Relaxed structures from a DFT study of TiF4 adsorbed on bare C54-TiSi2(001)

They can include metastable forms and reference structures, such as a clean host or a free molecule. Learned potentials proposed many of the starting structures, and made any amorphous part.

A slab (4 F, 64 Si and 33 Ti atoms), relaxed in r2SCAN+rVV10 with the first 48 atoms held:
101
Lattice="12.5473 0 0 -1.763 12.492 0 0 0 23" pbc="T T F"
Si 4.962 0.254 5
Ti 2.242 0.781 5
Si 12.07 1.307 5
Si 9.447 1.816 5
Ti 6.727 2.342 5
Si 4.008 2.869 5
Si 1.384 3.377 5
Ti 11.212 3.904 5
Si 8.493 4.43 5
Si 5.869 4.939 5
Ti 3.15 5.465 5
Si 0.43 5.992 5
Si 10.354 6.5 5
Ti 7.635 7.027 5
Si 4.915 7.553 5
Si 2.292 8.062 5
Ti -0.428 8.588 5
Si 9.4 9.115 5
Si 6.776 9.623 5
Ti 4.057 10.15 5
Si 1.337 10.676 5
Si -1.286 11.184 5
Ti 8.542 11.711 5
Si 5.822 12.238 5
Ti 0 0 7.127
Si 9.828 0.527 7.127
Si 7.204 1.035 7.127
Ti 4.485 1.562 7.127
Si 1.765 2.088 7.127
Si 11.689 2.596 7.127
Ti 8.97 3.123 7.127
Si 6.25 3.65 7.127
Si 3.627 4.158 7.127
Ti 0.907 4.684 7.127
Si 10.735 5.211 7.127
Si 8.112 5.719 7.127
Ti 5.392 6.246 7.127
Si 2.673 6.773 7.127
Si 0.049 7.281 7.127
Ti 9.877 7.808 7.127
Si 7.157 8.334 7.127
Si 4.534 8.842 7.127
Ti 1.815 9.369 7.127
Si -0.905 9.896 7.127
Si 9.019 10.404 7.127
Ti 6.299 10.931 7.127
Si 3.58 11.457 7.127
Si 0.956 11.965 7.127
Si 3.377 0.42 9.24
Si 5.562 2.717 9.226
Si 1.822 5.73 9.223
Ti 11.661 6.247 9.227
Si 0.894 8.344 9.245
Ti 8.08 9.357 9.242
Si 0.984 1.13 9.33
Si 8.054 2.086 9.337
Ti 2.722 3.119 9.311
Si -0.035 3.692 9.321
Si 9.905 4.171 9.259
Ti 7.217 4.701 9.27
Si 4.484 5.198 9.282
Si 8.929 6.811 9.277
Si 6.328 7.276 9.264
Ti 3.609 7.806 9.274
Si 10.806 8.802 9.273
Si 5.354 9.925 9.266
Si 2.73 10.399 9.274
Ti -0.026 10.93 9.333
Si 9.754 11.406 9.251
Ti 6.224 0.056 9.4
Ti 10.779 1.524 9.428
Si 7.234 11.928 9.365
Si 4.474 1.578 10.895
Si 10.747 12.436 11.146
Si 2.224 4.625 11.278
Si 0.469 9.445 11.333
Si 10.292 3.185 11.449
Si 7.658 3.339 11.427
Si -0.397 5.037 11.442
Ti 9.422 5.567 11.388
Si 6.711 6.065 11.37
Si 4.085 6.406 11.365
Ti 1.408 7.038 11.366
Si 11.285 7.494 11.392
Si 8.356 8.093 11.434
Ti 5.732 8.533 11.376
Si 3.074 9.185 11.372
Ti 10.256 9.968 11.408
Ti 8.553 0.777 11.474
Ti 0.535 2.454 11.539
Si 7.594 10.464 11.546
Si 4.994 10.987 11.453
Ti 2.216 11.667 11.49
Ti 4.943 3.95 11.582
Si 6.149 0.587 12.29
Si 10.923 1.164 12.358
F 1.936 2.064 12.96
F 1.278 12.195 13.148
Ti 3.832 1.519 13.312
F 4.309 3.477 13.402
F 4.471 1.219 14.95

A slab (4 F, 64 Si and 33 Ti atoms), relaxed in rev-vdW-DF2 with the first 48 atoms held:
101
Lattice="12.6175 0 0 -1.7729 12.5619 0 0 0 23.1288" pbc="T T F"
Si 4.99 0.255 5.028
Ti 2.255 0.785 5.028
Si 12.138 1.314 5.028
Si 9.5 1.826 5.028
Ti 6.765 2.355 5.028
Si 4.03 2.885 5.028
Si 1.392 3.396 5.028
Ti 11.275 3.926 5.028
Si 8.541 4.455 5.028
Si 5.902 4.967 5.028
Ti 3.168 5.496 5.028
Si 0.432 6.026 5.028
Si 10.412 6.536 5.028
Ti 7.678 7.066 5.028
Si 4.942 7.595 5.028
Si 2.305 8.107 5.028
Ti -0.43 8.636 5.028
Si 9.453 9.166 5.028
Si 6.814 9.677 5.028
Ti 4.08 10.207 5.028
Si 1.344 10.736 5.028
Si -1.293 11.247 5.028
Ti 8.59 11.777 5.028
Si 5.855 12.306 5.028
Ti 0 0 7.167
Si 9.883 0.53 7.167
Si 7.244 1.041 7.167
Ti 4.51 1.571 7.167
Si 1.775 2.1 7.167
Si 11.755 2.611 7.167
Ti 9.02 3.141 7.167
Si 6.285 3.67 7.167
Si 3.647 4.181 7.167
Ti 0.912 4.71 7.167
Si 10.795 5.24 7.167
Si 8.157 5.751 7.167
Ti 5.422 6.281 7.167
Si 2.688 6.811 7.167
Si 0.049 7.322 7.167
Ti 9.932 7.852 7.167
Si 7.197 8.381 7.167
Si 4.559 8.892 7.167
Ti 1.825 9.421 7.167
Si -0.91 9.951 7.167
Si 9.069 10.462 7.167
Ti 6.334 10.992 7.167
Si 3.6 11.521 7.167
Si 0.961 12.032 7.167
Ti 6.299 0.005 9.296
Si 3.566 0.571 9.333
Si 0.908 1.058 9.312
Si 8.112 2.083 9.312
Si 5.454 2.57 9.334
Ti 2.721 3.136 9.296
Si -0.026 3.695 9.326
Si 9.929 4.217 9.347
Si 4.514 5.207 9.302
Si 1.851 5.697 9.331
Ti -0.873 6.271 9.307
Si 6.333 7.332 9.302
Si 0.914 8.371 9.302
Ti 8.12 9.432 9.306
Si 5.396 10.005 9.332
Si 2.733 10.495 9.302
Si 9.936 11.486 9.346
Si 7.273 12.007 9.326
Ti 10.819 1.57 9.376
Ti 7.209 4.714 9.384
Si 9.018 6.818 9.374
Ti 3.623 7.851 9.391
Si 10.846 8.886 9.374
Ti 0.038 10.989 9.384
Si 7.714 3.209 11.441
Ti 5.019 3.881 11.439
Si -0.315 4.96 11.442
Si 6.655 6.209 11.438
Si 4.119 6.317 11.445
Ti 1.471 7.047 11.425
Si 11.348 7.554 11.446
Si 8.514 8.152 11.447
Ti 5.773 8.655 11.426
Si 3.127 9.384 11.445
Si 0.591 9.493 11.438
Si 7.561 10.74 11.443
Ti 2.227 11.821 11.439
Si -0.469 12.492 11.441
Si 11.33 0.112 11.457
Ti 8.614 0.764 11.454
Si 5.868 1.213 11.517
Si 3.15 1.927 11.517
Ti 0.405 2.375 11.454
Si 10.306 3.028 11.458
Si 2.278 4.348 11.521
Si 4.967 11.354 11.521
Ti 9.502 5.582 11.636
Ti 10.362 10.122 11.636
F 9.455 5.872 13.577
F 10.41 9.832 13.577
Ti 9.931 7.852 13.652
F 11.482 7.525 14.529
F 8.383 8.178 14.534

A slab (4 F, 64 Si and 33 Ti atoms), relaxed in vdW-DF2 with the first 48 atoms held:
101
Lattice="12.8861 0 0 -1.8106 12.8293 0 0 0 23.621" pbc="T T F"
Si 5.096 0.261 5.135
Ti 2.303 0.802 5.135
Si 12.396 1.342 5.135
Si 9.702 1.865 5.135
Ti 6.909 2.405 5.135
Si 4.116 2.946 5.135
Si 1.421 3.468 5.135
Ti 11.515 4.009 5.135
Si 8.722 4.55 5.135
Si 6.028 5.072 5.135
Ti 3.235 5.613 5.135
Si 0.442 6.154 5.135
Si 10.634 6.676 5.135
Ti 7.841 7.217 5.135
Si 5.048 7.757 5.135
Si 2.354 8.28 5.135
Ti -0.44 8.82 5.135
Si 9.654 9.361 5.135
Si 6.959 9.883 5.135
Ti 4.166 10.424 5.135
Si 1.373 10.964 5.135
Si -1.321 11.486 5.135
Ti 8.773 12.027 5.135
Si 5.979 12.568 5.135
Ti 0 0 7.319
Si 10.093 0.541 7.319
Si 7.399 1.063 7.319
Ti 4.606 1.604 7.319
Si 1.813 2.144 7.319
Si 12.005 2.666 7.319
Ti 9.212 3.207 7.319
Si 6.419 3.749 7.319
Si 3.725 4.27 7.319
Ti 0.931 4.811 7.319
Si 11.025 5.352 7.319
Si 8.331 5.873 7.319
Ti 5.538 6.415 7.319
Si 2.745 6.956 7.319
Si 0.05 7.478 7.319
Ti 10.144 8.019 7.319
Si 7.35 8.559 7.319
Si 4.656 9.081 7.319
Ti 1.864 9.622 7.319
Si -0.929 10.163 7.319
Si 9.262 10.685 7.319
Ti 6.469 11.226 7.319
Si 3.677 11.766 7.319
Si 0.982 12.288 7.319
Si 3.796 0.505 9.493
Si 0.837 1.076 9.483
Si 8.376 2.131 9.483
Si 5.416 2.702 9.494
Si -0.018 3.77 9.466
Ti 7.348 4.82 9.525
Si 4.54 5.399 9.49
Si 1.886 5.81 9.497
Ti -0.895 6.406 9.501
Si 9.254 6.95 9.549
Si 6.471 7.44 9.471
Ti 3.701 8.018 9.543
Si 0.93 8.597 9.47
Si 11.033 9.088 9.549
Ti 8.297 9.631 9.5
Si 5.515 10.226 9.498
Si 2.861 10.637 9.49
Ti 0.053 11.216 9.525
Si 7.419 12.266 9.467
Ti 6.452 0.017 9.618
Ti 11.049 1.604 9.566
Ti 2.76 3.19 9.618
Si 10.072 4.277 9.602
Si 10.215 11.76 9.602
Si 2.277 0.678 11.388
Si 6.933 2.528 11.389
Ti 1.389 7.218 11.537
Ti 6.01 8.818 11.537
Ti 8.847 0.777 11.634
Ti 0.363 2.43 11.634
Ti 4.943 4.087 11.625
Si -0.554 4.854 11.587
Si 6.895 6.286 11.637
Si 11.582 7.819 11.619
Si 8.702 8.22 11.621
Si 0.505 9.751 11.638
Si 7.954 11.18 11.587
Ti 2.456 11.949 11.625
Si 11.799 0.146 11.724
Si 10.298 3.061 11.725
Si 4.39 6.626 11.687
Si 3.01 9.41 11.687
Si 1.92 4.694 11.811
Si 5.479 11.342 11.811
Ti 9.771 5.756 11.855
Ti 10.515 10.281 11.855
Si 6.295 0.489 12.572
Si 2.915 2.718 12.572
F 9.743 5.993 13.829
F 10.546 10.045 13.829
Ti 10.143 8.019 13.888
F 11.749 7.714 14.741
F 8.539 8.323 14.746

A slab (4 F, 64 Si and 33 Ti atoms), relaxed in optB88-vdW with the first 48 atoms held:
101
Lattice="12.6778 0 0 -1.7814 12.6219 0 0 0 23.2392" pbc="T T F"
Si 5.014 0.257 5.052
Ti 2.265 0.789 5.052
Si 12.195 1.321 5.052
Si 9.545 1.835 5.052
Ti 6.797 2.366 5.052
Si 4.05 2.899 5.052
Si 1.398 3.412 5.052
Ti 11.329 3.945 5.052
Si 8.581 4.476 5.052
Si 5.93 4.99 5.052
Ti 3.183 5.522 5.052
Si 0.434 6.054 5.052
Si 10.462 6.568 5.052
Ti 7.714 7.1 5.052
Si 4.966 7.632 5.052
Si 2.316 8.146 5.052
Ti -0.433 8.677 5.052
Si 9.498 9.21 5.052
Si 6.847 9.723 5.052
Ti 4.099 10.256 5.052
Si 1.351 10.787 5.052
Si -1.299 11.3 5.052
Ti 8.631 11.833 5.052
Si 5.883 12.365 5.052
Ti 0 0 7.201
Si 9.93 0.532 7.201
Si 7.279 1.046 7.201
Ti 4.532 1.578 7.201
Si 1.783 2.11 7.201
Si 11.811 2.623 7.201
Ti 9.063 3.156 7.201
Si 6.315 3.688 7.201
Si 3.665 4.201 7.201
Ti 0.916 4.733 7.201
Si 10.847 5.265 7.201
Si 8.196 5.779 7.201
Ti 5.448 6.311 7.201
Si 2.701 6.843 7.201
Si 0.049 7.357 7.201
Ti 9.98 7.889 7.201
Si 7.231 8.421 7.201
Si 4.581 8.934 7.201
Ti 1.834 9.466 7.201
Si -0.914 9.999 7.201
Si 9.113 10.512 7.201
Ti 6.364 11.045 7.201
Si 3.617 11.576 7.201
Si 0.966 12.089 7.201
Ti 6.328 0.003 9.33
Si 0.907 1.062 9.349
Si 8.156 2.094 9.349
Ti 2.735 3.152 9.33
Si 4.54 5.228 9.344
Ti -0.875 6.299 9.346
Si 6.356 7.363 9.341
Si 0.926 8.414 9.341
Ti 8.156 9.478 9.345
Si 2.741 10.549 9.344
Si 3.586 0.581 9.378
Ti 10.87 1.578 9.433
Si 5.477 2.574 9.379
Si -0.029 3.72 9.364
Si 9.971 4.242 9.385
Ti 7.242 4.738 9.432
Si 1.86 5.717 9.366
Si 9.063 6.854 9.415
Ti 3.641 7.889 9.443
Si 10.897 8.925 9.415
Si 5.422 10.06 9.366
Ti 0.04 11.039 9.432
Si 9.988 11.535 9.385
Si 7.311 12.056 9.364
Si 11.421 0.081 11.502
Ti 8.681 0.768 11.481
Ti 0.381 2.386 11.481
Si 10.318 3.074 11.502
Si 7.723 3.188 11.491
Ti 5.04 3.884 11.474
Si -0.305 4.98 11.489
Si 4.149 6.322 11.499
Si 6.678 6.257 11.488
Ti 1.49 7.075 11.451
Si 11.406 7.588 11.49
Si 8.55 8.193 11.491
Ti 5.789 8.701 11.451
Si 0.603 9.52 11.489
Si 3.131 9.455 11.5
Si 7.586 10.795 11.489
Ti 2.24 11.893 11.474
Si -0.443 12.588 11.49
Si 5.949 1.153 11.608
Si 3.112 2.002 11.608
Si 2.274 4.358 11.581
Si 5.006 11.42 11.581
Ti 9.545 5.616 11.673
Ti 10.413 10.162 11.673
F 9.496 5.908 13.618
F 10.464 9.871 13.618
Ti 9.979 7.89 13.692
F 11.533 7.551 14.568
F 8.427 8.227 14.573

The free adsorbate (4 F and 1 Ti atoms), relaxed in optB88-vdW:
5
pbc="F F F"
Ti 0 0 0
F -1.69 -0.441 0.218
F 0.637 0.646 1.509
F 0.13 1.22 -1.263
F 0.923 -1.426 -0.464

A slab (64 Si and 32 Ti atoms), relaxed in vdW-DF2 with the first 48 atoms held:
96
Lattice="12.8861 0 0 -1.8106 12.8293 0 0 0 23.621" pbc="T T F"
Si 5.096 0.261 5.135
Ti 2.303 0.802 5.135
Si 12.396 1.342 5.135
Si 9.702 1.865 5.135
Ti 6.909 2.405 5.135
Si 4.116 2.946 5.135
Si 1.421 3.468 5.135
Ti 11.515 4.009 5.135
Si 8.722 4.55 5.135
Si 6.028 5.072 5.135
Ti 3.235 5.613 5.135
Si 0.442 6.154 5.135
Si 10.634 6.676 5.135
Ti 7.841 7.217 5.135
Si 5.048 7.757 5.135
Si 2.354 8.28 5.135
Ti -0.44 8.82 5.135
Si 9.654 9.361 5.135
Si 6.959 9.883 5.135
Ti 4.166 10.424 5.135
Si 1.373 10.964 5.135
Si -1.321 11.486 5.135
Ti 8.773 12.027 5.135
Si 5.979 12.568 5.135
Ti 0 0 7.319
Si 10.093 0.541 7.319
Si 7.399 1.063 7.319
Ti 4.606 1.604 7.319
Si 1.813 2.144 7.319
Si 12.005 2.666 7.319
Ti 9.212 3.207 7.319
Si 6.419 3.749 7.319
Si 3.725 4.27 7.319
Ti 0.931 4.811 7.319
Si 11.025 5.352 7.319
Si 8.331 5.873 7.319
Ti 5.538 6.415 7.319
Si 2.745 6.956 7.319
Si 0.05 7.478 7.319
Ti 10.144 8.019 7.319
Si 7.35 8.559 7.319
Si 4.656 9.081 7.319
Ti 1.864 9.622 7.319
Si -0.929 10.163 7.319
Si 9.262 10.685 7.319
Ti 6.469 11.226 7.319
Si 3.677 11.766 7.319
Si 0.982 12.288 7.319
Si 3.801 0.497 9.498
Si 0.866 1.074 9.474
Si 8.346 2.133 9.474
Si 5.411 2.71 9.498
Si 0.001 3.748 9.46
Ti 7.377 4.806 9.517
Si 4.516 5.429 9.505
Si 1.911 5.818 9.539
Ti 11.974 6.4 9.53
Si 9.238 6.963 9.48
Si 6.48 7.43 9.492
Si 0.921 8.607 9.492
Si 11.049 9.075 9.48
Ti 8.314 9.636 9.529
Si 5.491 10.218 9.54
Si 2.885 10.608 9.505
Ti 0.024 11.23 9.517
Si 7.401 12.288 9.461
Ti 6.454 0.015 9.628
Ti 11.049 1.604 9.576
Ti 2.759 3.192 9.628
Si 10.094 4.208 9.556
Ti 3.701 8.018 9.564
Si 10.194 11.829 9.556
Si 2.311 0.674 11.392
Si 6.898 2.532 11.392
Ti 8.816 0.8 11.615
Ti 0.395 2.406 11.615
Ti 4.932 4.121 11.629
Si -0.568 4.769 11.61
Ti 9.78 5.691 11.613
Ti 1.202 7.192 11.557
Si 11.438 7.88 11.627
Si 8.845 8.16 11.629
Ti 6.197 8.844 11.557
Ti 10.505 10.347 11.612
Si 7.969 11.265 11.61
Ti 2.468 11.915 11.629
Si 11.807 0.115 11.746
Si 10.29 3.092 11.746
Si 7.079 6.234 11.667
Si 0.321 9.803 11.667
Si 4.644 6.713 11.77
Si 2.756 9.322 11.77
Si 1.896 4.716 11.882
Si 5.503 11.32 11.882
Si 6.287 0.464 12.567
Si 2.923 2.743 12.567
